Relaxed structures: P63/mmc Ti(0001) on P-3m1 PdTe2(0001)

13 cells of Ti(0001) on 7 of PdTe2(0001), with [52-70] along [5-4-10]; the film is strained by +1.6% and +1.6% in the plane and −0.9% along its normal. The learned potential PET-MAD placed the film on the substrate, for up to three pairs of terminations. DFT then relaxed up to 6 Å on each side of the interface, with the rest of the substrate held and the rest of the film rigid, and the same atoms of each slab alone.

The interface (Pd21Te42Ti65), relaxed in r2SCAN+rVV10:
128
Lattice="-2.0278 10.537 0 -8.1114 -7.0247 0 0 0 38.4" pbc="T T F"
Te -8.113 -2.342 7.035
Te -4.058 -2.342 7.035
Te -6.085 1.171 7.035
Te -2.03 1.171 7.035
Te -8.113 4.683 7.035
Te -4.058 4.683 7.035
Te -2.03 8.195 7.035
Pd -6.085 -3.513 8.404
Pd -8.113 -0.001 8.404
Pd -4.057 -0.001 8.404
Pd -0.002 -0.001 8.404
Pd -6.085 3.511 8.404
Pd -2.03 3.511 8.404
Pd -4.057 7.024 8.404
Te -8.115 -4.684 9.747
Te -6.087 -1.171 9.747
Te -2.031 -1.171 9.747
Te -8.115 2.341 9.747
Te -4.059 2.341 9.747
Te -6.087 5.853 9.747
Te -2.031 5.853 9.747
Te -8.111 -2.342 12.209
Te -4.056 -2.342 12.209
Te -6.084 1.171 12.209
Te -2.028 1.171 12.209
Te -8.111 4.683 12.209
Te -4.056 4.683 12.209
Te -2.028 8.195 12.209
Pd -6.083 -3.512 13.576
Pd -8.111 0 13.576
Pd -4.056 0 13.576
Pd 0 0 13.576
Pd -6.084 3.512 13.576
Pd -2.028 3.512 13.576
Pd -4.056 7.025 13.576
Te -8.111 -4.683 14.944
Te -6.084 -1.171 14.944
Te -2.028 -1.171 14.944
Te -8.111 2.342 14.944
Te -4.056 2.342 14.944
Te -6.084 5.854 14.944
Te -2.028 5.854 14.944
Te -4.096 -2.317 17.204
Te -1.999 1.205 17.217
Te -2.043 8.164 17.207
Te -8.117 -2.332 17.332
Te -6.081 1.198 17.368
Te -8.111 4.672 17.376
Te -4.067 4.68 17.367
Pd -4.031 -0.006 18.614
Pd -4.073 7.052 18.61
Pd -2.059 10.506 18.62
Pd -6.102 -3.48 18.691
Pd -8.151 -0.028 18.681
Pd -1.998 3.508 18.7
Pd -6.083 3.512 18.769
Te -2.042 -1.184 20.065
Te -8.261 2.214 20.247
Te -6.101 6.017 20.24
Te -8.172 -4.771 20.308
Te -6.016 -1.186 20.289
Te -3.918 2.267 20.259
Te -2.069 5.902 20.295
Ti -3.615 -0.148 22.184
Ti -4.199 7.495 22.2
Ti -2.413 10.201 22.189
Ti -8.138 -2.342 22.322
Ti -5.07 -2.649 22.435
Ti -9.417 0.459 22.44
Ti -1.825 2.172 22.437
Ti -6.727 -5.006 22.58
Ti -6.543 0.195 22.56
Ti -3.043 4.787 22.559
Ti -4.838 2.465 22.725
Ti -7.669 2.914 22.717
Ti -5.854 5.144 22.717
Ti -2.061 -1.17 24.421
Ti -6.732 -3.205 24.646
Ti -4.984 -0.828 24.625
Ti -8.1 -0.687 24.645
Ti -0.305 1.192 24.633
Ti -1.484 3.893 24.641
Ti -2.919 6.659 24.629
Ti -3.241 1.446 24.671
Ti -9.342 2.06 24.669
Ti -5.768 7.027 24.672
Ti -6.356 1.762 24.812
Ti -4.479 4.179 24.814
Ti -7.498 4.579 24.815
Ti -6.902 -5.043 26.966
Ti -5.186 -2.611 26.966
Ti -8.15 -2.341 26.966
Ti -3.47 -0.18 26.966
Ti -6.434 0.09 26.966
Ti -9.397 0.361 26.966
Ti -1.754 2.252 26.966
Ti -4.718 2.522 26.966
Ti -7.681 2.792 26.966
Ti -3.002 4.954 26.966
Ti -5.966 5.224 26.966
Ti -4.25 7.655 26.966
Ti -2.534 10.087 26.966
Ti -6.745 -3.333 29.304
Ti -2.066 -1.171 29.304
Ti -5.029 -0.901 29.304
Ti -7.993 -0.631 29.304
Ti -0.35 1.26 29.304
Ti -3.313 1.531 29.304
Ti -6.277 1.801 29.304
Ti -9.241 2.071 29.304
Ti -1.598 3.962 29.304
Ti -4.561 4.232 29.304
Ti -7.525 4.503 29.304
Ti -2.845 6.664 29.304
Ti -5.809 6.934 29.304
Ti -6.909 -5.052 31.453
Ti -5.193 -2.62 31.453
Ti -8.157 -2.35 31.453
Ti -3.477 -0.189 31.453
Ti -6.441 0.082 31.453
Ti -9.405 0.352 31.453
Ti -1.761 2.243 31.453
Ti -4.725 2.513 31.453
Ti -7.689 2.783 31.453
Ti -3.009 4.945 31.453
Ti -5.973 5.215 31.453
Ti -4.257 7.647 31.453
Ti -2.541 10.078 31.453

The strained slab of P63/mmc Ti(0001) alone (Ti65), relaxed in r2SCAN+rVV10:
65
Lattice="-2.0278 10.537 0 -8.1114 -7.0247 0 0 0 22.4" pbc="T T F"
Ti -6.894 -5.036 6.744
Ti -5.177 -2.611 6.749
Ti -8.139 -2.337 6.748
Ti -3.459 -0.174 6.747
Ti -6.423 0.095 6.746
Ti -9.386 0.367 6.748
Ti -1.747 2.257 6.747
Ti -4.706 2.527 6.746
Ti -7.674 2.794 6.745
Ti -2.993 4.958 6.745
Ti -5.955 5.229 6.747
Ti -4.242 7.661 6.745
Ti -2.523 10.089 6.749
Ti -6.738 -3.326 8.874
Ti -2.058 -1.163 8.872
Ti -5.021 -0.893 8.871
Ti -7.984 -0.622 8.872
Ti -0.342 1.27 8.871
Ti -3.306 1.538 8.873
Ti -6.269 1.811 8.871
Ti -9.232 2.08 8.875
Ti -1.591 3.972 8.872
Ti -4.553 4.24 8.873
Ti -7.519 4.511 8.868
Ti -2.838 6.673 8.87
Ti -5.799 6.942 8.873
Ti -6.886 -5.032 11.202
Ti -5.17 -2.6 11.202
Ti -8.134 -2.33 11.202
Ti -3.454 -0.168 11.202
Ti -6.418 0.102 11.202
Ti -9.382 0.372 11.202
Ti -1.738 2.263 11.202
Ti -4.702 2.533 11.202
Ti -7.666 2.803 11.202
Ti -2.986 4.965 11.202
Ti -5.95 5.235 11.202
Ti -4.234 7.667 11.202
Ti -2.518 10.098 11.202
Ti -6.729 -3.321 13.54
Ti -2.05 -1.16 13.54
Ti -5.013 -0.89 13.54
Ti -7.977 -0.62 13.54
Ti -0.334 1.272 13.54
Ti -3.298 1.542 13.54
Ti -6.261 1.812 13.54
Ti -9.225 2.082 13.54
Ti -1.582 3.973 13.54
Ti -4.545 4.244 13.54
Ti -7.509 4.514 13.54
Ti -2.83 6.675 13.54
Ti -5.793 6.945 13.54
Ti -6.893 -5.041 15.688
Ti -5.177 -2.609 15.688
Ti -8.141 -2.339 15.688
Ti -3.461 -0.177 15.688
Ti -6.425 0.093 15.688
Ti -9.389 0.363 15.688
Ti -1.746 2.254 15.688
Ti -4.709 2.524 15.688
Ti -7.673 2.795 15.688
Ti -2.993 4.956 15.688
Ti -5.957 5.226 15.688
Ti -4.241 7.658 15.688
Ti -2.525 10.089 15.688
